Relaxed surfaces of Ac3SbAsTe2Cs (P2/m)

Miller indices refer to the conventional cell with roughly a = 8.2 Å, b = 4.7 Å, c = 16.8 Å, beta = 99.4°. A slab's termination, or an adsorbate's site, needn't be the most stable one. Unless it was free, the lattice is the bulk crystal's, which may come from another functional.

A (001) slab (12 Ac, 4 As, 4 Cs, 4 Sb and 8 Te atoms), relaxed in r2SCAN+rVV10:
32
Lattice="8.2203 0 0 0 9.4767 0 0 0 32.9784" pbc="T T F"
Cs 1.487 6.872 8.493
Cs 5.399 0.225 8.568
Te 0.052 9.455 10.722
Te 8.21 4.695 10.791
Te 4.121 7.134 10.89
Te 4.068 2.415 10.954
Ac 6.916 2.364 12.661
Ac 6.94 7.09 12.667
Ac 2.667 0.024 12.78
Ac 2.646 4.743 12.772
As 1.348 2.37 14.625
Sb 5.489 4.738 14.578
As 1.357 7.118 14.626
Sb 5.498 9.465 14.583
Ac 4.113 2.367 16.491
Ac 8.217 4.737 16.491
Ac 4.108 7.105 16.488
Ac 0.003 9.476 16.488
Sb 2.732 0 18.401
As 6.863 2.379 18.352
Sb 2.722 4.727 18.395
As 6.872 7.109 18.353
Ac 5.575 0.005 20.206
Ac 5.553 4.763 20.199
Ac 1.28 2.352 20.311
Ac 1.304 7.103 20.317
Te 4.152 7.153 22.025
Te 4.099 2.395 22.088
Te 0.011 9.434 22.188
Te 8.169 4.717 22.256
Cs 2.821 4.964 24.41
Cs 6.733 2.134 24.485

A (001) slab (6 Ac, 2 As, 2 Cs, 2 Sb and 4 Te atoms), relaxed in r2SCAN+rVV10 with the first 6 atoms held:
16
Lattice="4.7384 0 0 0 8.2203 0 0 0 30.3733" pbc="T T F"
Ac 2.369 6.92 12.677
Ac 0 2.668 12.767
As 2.369 1.356 14.623
Sb 0 5.491 14.587
Ac 0 0 16.489
Ac 2.369 4.11 16.489
Cs 2.369 1.421 8.296
Cs 0 5.436 8.37
Te 0 0.019 10.649
Te 2.369 4.092 10.761
As 2.369 6.859 18.154
Sb 0 2.724 18.294
Ac 0 5.578 20.205
Ac 2.369 1.283 20.357
Te 2.369 4.133 21.852
Te 0 8.186 22.083

A (101) slab (12 Ac, 4 As, 4 Cs, 4 Sb and 8 Te atoms), relaxed in r2SCAN+rVV10 with the first 16 atoms held:
32
Lattice="4.7384 0 0 0 19.8966 0 0 0 27.3038" pbc="T T F"
Te 0 10.606 11.654
Ac 2.369 12.901 11.714
Sb 0 15.282 11.853
Cs 2.369 7.682 11.955
Ac 2.369 17.63 11.955
Sb 0 0.082 12.058
Ac 2.369 2.463 12.197
Te 0 4.758 12.256
Te 2.369 12.972 15.048
Ac 0 15.32 15.211
As 2.369 17.592 15.282
Ac 0 0 15.384
Cs 0 9.948 15.384
As 2.369 2.304 15.486
Ac 0 4.577 15.557
Te 2.369 6.925 15.72
Te 2.369 8.591 8.093
Cs 0 5.435 8.315
Ac 0 10.82 8.424
As 2.369 13.155 8.557
Ac 0 15.349 8.619
Te 2.369 2.283 8.797
As 2.369 17.652 8.762
Ac 0 19.822 8.796
Ac 2.369 17.499 18.405
Ac 2.369 2.276 18.64
Te 0 15.209 18.552
Sb 0 19.797 18.732
Sb 0 4.574 18.936
Ac 2.369 7.013 18.935
Cs 2.369 12.214 19.005
Te 0 9.224 19.23

A (11-3) slab (18 Ac, 6 As, 6 Cs, 6 Sb and 12 Te atoms), relaxed in r2SCAN+rVV10 with the first 16 atoms held:
48
Lattice="9.4882 0 0 0.0059 19.8804 0 0 0 23.9447" pbc="T T F"
Te 4.74 15.209 11.617
Te 0.018 15.13 11.685
Ac 2.317 17.506 11.706
Ac 7.184 17.47 11.815
Sb 4.763 19.801 11.881
As 9.486 19.825 11.851
Ac 2.378 2.259 11.972
Ac 7.122 2.259 11.972
Cs 2.381 12.2 11.972
Cs 7.125 12.2 11.972
As 4.764 4.574 12.094
Sb 9.487 4.598 12.063
Ac 7.066 6.93 12.13
Ac 2.444 6.894 12.239
Te 0.021 9.19 12.327
Te 4.743 9.269 12.26
Te 2.378 12.976 8.078
Te 7.12 13.052 8.161
Cs 4.736 9.953 8.312
Cs 0.017 9.95 8.402
Ac 0.067 15.224 8.443
Ac 4.687 15.24 8.419
Sb 7.133 17.596 8.399
Sb 2.376 2.326 8.573
As 2.368 17.639 8.595
Ac 4.747 19.864 8.606
Ac 9.484 -0.002 8.735
As 7.116 2.316 8.806
Ac 9.415 4.562 8.798
Te 2.381 6.823 8.83
Te 7.107 6.918 8.766
Ac 4.815 4.552 8.973
Ac 9.435 19.847 14.972
As 7.127 2.203 15.138
Te 2.38 17.576 15.114
Ac 4.835 19.837 15.147
Ac 4.76 4.521 15.21
Te 7.143 17.481 15.179
Ac 0.014 4.536 15.339
As 2.393 6.76 15.35
Sb 2.379 2.193 15.372
Sb 7.117 6.803 15.546
Ac 0.074 9.159 15.525
Ac 4.695 9.175 15.501
Cs 4.745 14.45 15.543
Cs 0.025 14.446 15.633
Te 7.129 11.347 15.784
Te 2.384 11.423 15.866
